Relaxed structures from a DFT study of Cu on Ta's site in TaN (P-6m2)

They can include metastable forms and reference structures, such as a clean host or a free molecule. Learned potentials proposed many of the starting structures, and made any amorphous part.

A periodic cell (CuN48Ta47), relaxed in PBEsol:
96
Lattice="0 -10.1294 0 -8.7723 5.0647 0 0 0 -11.4834" pbc="T T T"
N -2.917 -8.441 -10.054
N -0.004 -8.435 -10.054
N -4.398 -5.916 -10.056
N -1.465 -5.915 -10.054
N -5.844 -3.371 -10.054
N -2.931 -3.376 -10.054
N -4.383 -0.851 -10.054
N -1.45 -0.851 -10.056
N -7.31 -0.831 -10.055
N -7.31 -5.814 -9.998
N -0.083 -3.425 -9.997
N -5.765 1.64 -9.997
Ta -7.31 2.532 -8.69
Ta -1.462 -7.597 -8.615
Ta -8.766 -5.058 -8.615
Ta -5.854 -5.058 -8.615
Ta -2.93 -5.069 -8.612
Ta -0.009 -5.063 -8.615
Ta -7.31 -2.525 -8.612
Ta -4.386 -2.533 -8.615
Ta -1.465 -2.541 -8.615
Ta -5.839 0.001 -8.615
Ta -2.917 -0.004 -8.612
Ta -4.383 2.523 -8.615
N -4.388 -5.91 -7.173
N -1.463 -5.909 -7.176
N -8.771 -3.376 -7.176
N -5.849 -3.376 -7.176
N -2.924 -3.378 -7.176
N -7.31 -0.842 -7.173
N -4.385 -0.844 -7.176
N -1.46 -0.846 -7.173
N -8.761 1.694 -7.189
N -5.859 1.694 -7.189
N -2.924 1.687 -7.175
N -7.31 4.207 -7.189
Ta -1.462 -7.597 -5.743
Ta -5.849 -5.069 -5.743
Ta -2.924 -5.065 -5.743
Ta -7.31 -2.533 -5.743
Ta -4.386 -2.533 -5.743
Ta -1.458 -2.531 -5.743
Ta -8.769 0.002 -5.743
Ta -5.851 0.002 -5.743
Ta -2.924 0 -5.743
Ta 0.001 -0.004 -5.743
Ta -7.31 2.532 -5.743
Ta -4.389 2.533 -5.743
N -4.388 -5.91 -4.312
N -1.463 -5.909 -4.309
N -8.771 -3.376 -4.309
N -5.849 -3.376 -4.309
N -2.924 -3.378 -4.309
N -7.31 -0.842 -4.312
N -4.385 -0.844 -4.309
N -1.46 -0.846 -4.312
N -8.761 1.694 -4.295
N -5.859 1.694 -4.296
N -2.924 1.686 -4.31
N -7.31 4.207 -4.296
Ta -1.462 -7.597 -2.87
Ta -8.766 -5.058 -2.87
Ta -5.854 -5.058 -2.87
Ta -2.93 -5.069 -2.873
Ta -0.009 -5.063 -2.87
Ta -7.31 -2.525 -2.873
Ta -4.386 -2.533 -2.87
Ta -1.465 -2.541 -2.87
Ta -5.839 0.001 -2.87
Ta -2.918 -0.004 -2.873
Ta -4.383 2.523 -2.87
Ta -7.31 2.532 -2.795
N -7.31 -5.813 -1.487
N -0.083 -3.425 -1.487
N -5.765 1.64 -1.488
N -2.917 -8.441 -1.431
N -0.004 -8.435 -1.431
N -4.398 -5.916 -1.43
N -1.465 -5.915 -1.431
N -5.844 -3.371 -1.431
N -2.931 -3.376 -1.431
N -4.383 -0.851 -1.431
N -1.45 -0.851 -1.43
N -7.31 -0.831 -1.43
Ta -1.462 -7.597 -0.001
Ta -5.877 -5.081 -0.001
Ta -2.932 -5.07 -0.001
Ta 0 -5.031 -0.001
Ta -7.31 -2.522 -0.001
Ta -4.386 -2.533 -0.001
Ta -1.433 -2.549 -0.001
Ta -5.848 0.034 -0.001
Ta -2.916 -0.005 -0.001
Cu -7.31 2.537 -0.002
Ta -4.415 2.515 -0.001
Ta -8.744 5.049 -0.001
